Relaxed point defects in RbTcO4 (I41/a)

Each is one defect in a periodic cell, named by the atoms that it adds and removes. Nearby atoms may have rearranged, and its site needn't be the most stable one. Unless it was free, the lattice is the bulk crystal's, which may come from another functional.

Ba in place of one Rb atom (BaO40Rb9Tc10, charge +1), relaxed in r2SCAN:
60
Lattice="8.7638 2.9213 -6.5695 -2.9213 8.7638 -6.5695 8.7638 2.9213 6.5695" pbc="T T T"
O 8.017 11.58 -10.644
O 6.49 9.055 -9.281
Rb 8.759 7.36 -8.25
Tc 5.836 10.299 -8.313
O 4.57 9.669 -7.359
O 7.071 10.913 -7.308
O 10.443 9.577 -7.236
O 7.187 5.009 -7.127
O 1.213 7.975 -5.95
O 4.641 6.617 -5.95
O 7.096 7.954 -5.949
O 10.564 12.534 -5.932
O 10.338 6.547 -5.8
O 13.037 13.905 -5.799
Tc 5.894 7.239 -4.971
Tc -0.043 7.361 -4.97
Rb 2.866 4.385 -4.922
Ba 8.766 4.384 -4.935
Tc 11.627 7.253 -4.892
Rb 2.98 10.219 -4.918
Rb 8.768 10.28 -4.949
Tc 11.749 13.19 -4.897
O 6.599 5.948 -4.064
O 6.484 11.891 -3.952
O 5.183 2.702 -3.918
O 12.341 6.05 -3.914
O 0.604 6.176 -3.929
O 5.242 8.43 -3.94
O 11.004 8.506 -3.915
O 12.376 11.94 -3.919
O 8.146 2.808 -2.739
O 9.392 5.954 -2.736
O 8.123 8.47 -2.72
O 2.236 2.685 -2.557
O 3.57 6.055 -2.624
O 2.28 8.548 -2.625
O 14.047 8.57 -2.512
O 9.321 11.868 -2.512
Tc 8.772 7.227 -1.746
Rb 5.857 10.16 -1.683
Tc 2.849 1.447 -1.555
Rb 5.786 4.368 -1.613
Rb 11.746 4.387 -1.612
Tc 2.925 7.301 -1.645
Tc 14.683 7.31 -1.555
Rb 11.687 10.223 -1.65
O 10.03 7.86 -0.784
O 7.531 6.614 -0.749
O 4.172 7.947 -0.667
O 1.576 0.834 -0.56
O 4.093 2.098 -0.586
O 13.441 6.65 -0.588
O 4.056 4.981 0.646
O 7.517 9.564 0.625
O 7.516 3.741 0.662
O 10.018 5.016 0.662
Tc 8.767 4.378 1.64
Rb 5.846 7.244 1.622
O 8.129 5.63 2.617
O 6.542 3.156 4.012
